Relaxed structures: P2/c YTaO4(010) on P-421m BaS3(101)

2 cells of YTaO4(010) on 1 of BaS3(101), with [101] along [010]; the film is strained by +4.2% and −1.4% in the plane and −1.2% along its normal. The learned potential PET-MAD placed the film on the substrate, for up to three pairs of terminations. DFT then relaxed up to 6 Å on each side of the interface, with the rest of the substrate held and the rest of the film rigid, and the same atoms of each slab alone.

The interface (12 Ba, 64 O, 36 S, 16 Ta and 16 Y atoms), relaxed in r2SCAN+rVV10:
144
Lattice="6.8689 0 0 0 8.0323 0 0 0 56" pbc="T T F"
S 4.629 2.552 6.526
Ba 3.442 7.825 7.359
S 2.286 4.747 7.793
S 0.056 7.42 7.825
S 5.658 5.816 8.104
S 3.501 3.094 8.172
Ba 6.809 2.901 8.853
S 1.192 7.954 9.486
S 4.672 0.553 10.178
Ba 3.422 5.653 10.705
S 2.189 2.691 11.413
S 6.86 5.264 11.439
S 3.411 1.046 11.754
S 5.638 3.614 11.763
Ba 0 0.601 12.483
S 1.231 5.719 13.039
S 4.665 6.453 13.707
Ba 3.434 3.538 14.263
S 2.204 0.525 14.983
S 0 3.091 15.002
S 5.638 1.456 15.324
S 3.434 6.923 15.305
Ba 0 6.475 16.044
S 1.231 3.561 16.6
S 4.665 4.294 17.267
Ba 3.434 1.38 17.824
S 2.204 6.399 18.543
S 0 0.932 18.562
S 3.434 4.765 18.866
S 5.638 7.33 18.885
Ba 0 4.317 19.604
S 1.231 1.403 20.161
S 4.665 2.136 20.828
Ba 3.434 7.254 21.384
S 2.185 4.221 22.122
S 6.852 6.803 22.104
S 3.425 2.578 22.432
S 5.628 5.154 22.427
Ba 6.825 2.178 23.212
S 1.224 7.272 23.699
S 4.643 7.957 24.414
Ba 3.454 5.001 24.903
S 2.188 2.082 25.587
S 6.794 4.687 25.813
S 3.434 0.504 26.017
S 5.548 3.09 26.272
Ba 0.009 0.029 26.615
S 1.431 5.071 27.189
O 6.836 1.727 28.829
O 2.83 2.04 28.828
O 3.376 6.197 28.816
O 6.2 6.572 28.845
Y 4.83 2.123 29.711
Y 1.344 6.088 29.749
Ta 1.403 2.063 29.964
Ta 4.783 6.194 29.973
O 1.336 3.984 30.617
O 4.864 4.24 30.551
O 4.751 0.042 30.702
O 1.422 0.188 30.687
O 6.563 2.236 31.43
O 6.463 5.995 31.44
O 3.012 1.998 31.468
O 3.175 6.247 31.468
Ta 3.083 0.109 32.111
Ta 6.513 4.112 32.071
Y 6.513 0.107 32.48
Y 3.071 4.118 32.471
O 4.445 0.516 33.327
O 5.137 3.722 33.269
O 1.007 4.51 33.285
O 1.711 7.722 33.316
O 0.01 1.698 34.175
O 2.706 2.523 34.171
O 3.444 5.715 34.175
O 6.141 6.539 34.171
Y 4.793 2.114 35.008
Y 1.359 6.13 35.008
Ta 1.359 2.113 35.411
Ta 4.793 6.129 35.411
O 1.402 0.227 36.108
O 1.308 3.997 36.106
O 4.837 4.243 36.108
O 4.743 8.013 36.106
O 3.026 1.987 36.764
O 6.559 2.238 36.764
O 6.46 6.003 36.764
O 3.124 6.254 36.764
Ta 3.074 0.105 37.462
Ta 6.508 4.121 37.462
Y 6.509 0.106 37.863
Y 3.074 4.122 37.863
O 4.423 0.518 38.697
O 5.16 3.708 38.699
O 0.989 4.535 38.697
O 1.726 7.724 38.699
O 0.01 1.698 39.543
O 2.706 2.523 39.539
O 3.444 5.715 39.543
O 6.141 6.539 39.539
Y 4.793 2.114 40.376
Y 1.359 6.13 40.376
Ta 1.359 2.113 40.778
Ta 4.793 6.129 40.778
O 1.402 0.227 41.476
O 1.308 3.997 41.474
O 4.837 4.243 41.476
O 4.743 8.013 41.474
O 3.026 1.987 42.132
O 6.559 2.238 42.132
O 6.46 6.003 42.132
O 3.124 6.254 42.132
Ta 3.074 0.105 42.83
Ta 6.508 4.121 42.83
Y 6.509 0.106 43.231
Y 3.074 4.122 43.231
O 4.423 0.518 44.065
O 5.16 3.708 44.067
O 0.989 4.535 44.065
O 1.726 7.724 44.067
O 6.855 1.714 44.938
O 2.728 2.51 44.94
O 3.42 5.731 44.938
O 6.163 6.527 44.94
Y 4.793 2.114 45.768
Y 1.358 6.13 45.768
Ta 1.356 2.114 46.142
Ta 4.79 6.13 46.142
O 1.406 0.239 46.789
O 1.297 3.986 46.786
O 4.84 4.255 46.789
O 4.732 8.002 46.786
O 3.053 1.998 47.614
O 6.517 2.228 47.61
O 6.488 6.014 47.614
O 3.083 6.244 47.61
Ta 3.066 0.104 48.318
Ta 6.501 4.12 48.318
Y 6.503 0.105 48.455
Y 3.069 4.121 48.455
O 1.61 0.049 49.438
O 4.525 0.16 49.435
O 5.045 4.065 49.438
O 1.09 4.176 49.435

The strained slab of P2/c YTaO4(010) alone (64 O, 16 Ta and 16 Y atoms), relaxed in r2SCAN+rVV10:
96
Lattice="6.8689 0 0 0 8.0323 0 0 0 34.56" pbc="T T F"
O 6.76 2.022 6.973
O 2.804 2.128 6.972
O 3.326 6.038 6.973
O 6.239 6.144 6.972
Y 4.782 2.075 7.939
Y 1.348 6.091 7.939
Ta 1.348 2.075 8.089
Ta 4.783 6.091 8.089
O 1.37 0.175 8.787
O 1.326 3.974 8.787
O 4.805 4.191 8.787
O 4.761 7.99 8.787
O 3.009 1.948 9.615
O 6.557 2.202 9.616
O 6.444 5.964 9.615
O 3.123 6.218 9.616
Ta 3.066 0.067 10.252
Ta 6.501 4.083 10.252
Y 6.5 0.067 10.631
Y 3.066 4.083 10.631
O 4.435 0.464 11.456
O 5.131 3.686 11.456
O 1.001 4.481 11.456
O 1.697 7.702 11.456
O 0 1.661 12.335
O 2.697 2.486 12.331
O 3.434 5.677 12.335
O 6.131 6.502 12.331
Y 4.784 2.077 13.169
Y 1.349 6.093 13.169
Ta 1.349 2.076 13.571
Ta 4.784 6.092 13.571
O 1.393 0.19 14.268
O 1.298 3.96 14.266
O 4.827 4.206 14.268
O 4.733 7.976 14.266
O 3.016 1.95 14.924
O 6.549 2.201 14.925
O 6.45 5.966 14.924
O 3.115 6.217 14.925
Ta 3.064 0.068 15.623
Ta 6.498 4.084 15.623
Y 6.499 0.069 16.023
Y 3.064 4.085 16.023
O 4.413 0.481 16.858
O 5.151 3.671 16.859
O 0.979 4.497 16.858
O 1.716 7.687 16.859
O 0 1.661 17.703
O 2.697 2.486 17.699
O 3.434 5.677 17.703
O 6.131 6.502 17.699
Y 4.784 2.077 18.537
Y 1.349 6.093 18.537
Ta 1.349 2.076 18.939
Ta 4.784 6.092 18.939
O 1.393 0.19 19.636
O 1.298 3.96 19.634
O 4.827 4.206 19.636
O 4.733 7.976 19.634
O 3.016 1.95 20.292
O 6.549 2.201 20.293
O 6.45 5.966 20.292
O 3.115 6.217 20.293
Ta 3.064 0.068 20.99
Ta 6.498 4.084 20.99
Y 6.499 0.069 21.391
Y 3.064 4.085 21.391
O 4.413 0.481 22.226
O 5.151 3.671 22.227
O 0.979 4.497 22.226
O 1.716 7.687 22.227
O 6.845 1.677 23.099
O 2.719 2.473 23.1
O 3.41 5.694 23.099
O 6.153 6.49 23.1
Y 4.783 2.077 23.928
Y 1.349 6.093 23.928
Ta 1.346 2.076 24.303
Ta 4.781 6.093 24.303
O 1.396 0.202 24.95
O 1.288 3.949 24.947
O 4.83 4.218 24.95
O 4.722 7.965 24.947
O 3.043 1.961 25.774
O 6.508 2.191 25.77
O 6.478 5.977 25.774
O 3.073 6.207 25.77
Ta 3.057 0.067 26.478
Ta 6.491 4.083 26.478
Y 6.493 0.068 26.616
Y 3.059 4.084 26.616
O 1.6 0.011 27.598
O 4.515 0.123 27.596
O 5.035 4.028 27.598
O 1.081 4.139 27.596
